Relaxed crystal structures

Sm5Ga2Te2 (Cmce), relaxed in r2SCAN:
{"group": "Cmce", "cell": {"a": 15.622, "b": 8.098, "c": 8.05}, "sites": [["Sm", "4a", 0, 0, 0], ["Sm", "16g", 0.1272, 0.1695, 0.3313], ["Ga", "8f", 0, 0.1214, 0.621], ["Te", "8d", 0.2052, 0, 0]]}

SmGa (Fm-3m), no spin, relaxed in r2SCAN:
{"group": "Fm-3m", "cell": {"a": 6.041}, "sites": [["Sm", "4a", 0, 0, 0], ["Ga", "4b", 0.5, 0.5, 0.5]]}

Sc3TcGa2 (Cmmm), relaxed in r2SCAN:
{"group": "Cmmm", "cell": {"a": 4.56, "b": 13.785, "c": 3.448}, "sites": [["Sc", "2a", 0, 0, 0], ["Sc", "4i", 0, 0.337, 0], ["Tc", "2c", 0.5, 0, 0.5], ["Ga", "4j", 0, 0.1565, 0.5]]}

Sc3TcGa2 (P-3m1), relaxed in r2SCAN:
{"group": "P-3m1", "cell": {"a": 4.646, "c": 5.764}, "sites": [["Tc", "1a", 0, 0, 0], ["Ga", "2d", "1/3", "2/3", 0.2965], ["Sc", "1b", 0, 0, 0.5], ["Sc", "2d", "1/3", "2/3", 0.8243]]}

TaGa2 (Cmcm), relaxed in r2SCAN:
{"group": "Cmcm", "cell": {"a": 3.802, "b": 13.592, "c": 3.718}, "sites": [["Ta", "4c", 0, 0.0908, 0.25], ["Ga", "4c", 0, 0.4315, 0.25], ["Ga", "4c", 0, 0.7522, 0.25]]}

TaGa2 (Cmmm), relaxed in r2SCAN:
{"group": "Cmmm", "cell": {"a": 13.098, "b": 3.823, "c": 3.824}, "sites": [["Ta", "4g", 0.3549, 0, 0], ["Ga", "4h", 0.1831, 0, 0.5], ["Ga", "2c", 0.5, 0, 0.5], ["Ga", "2a", 0, 0, 0]]}
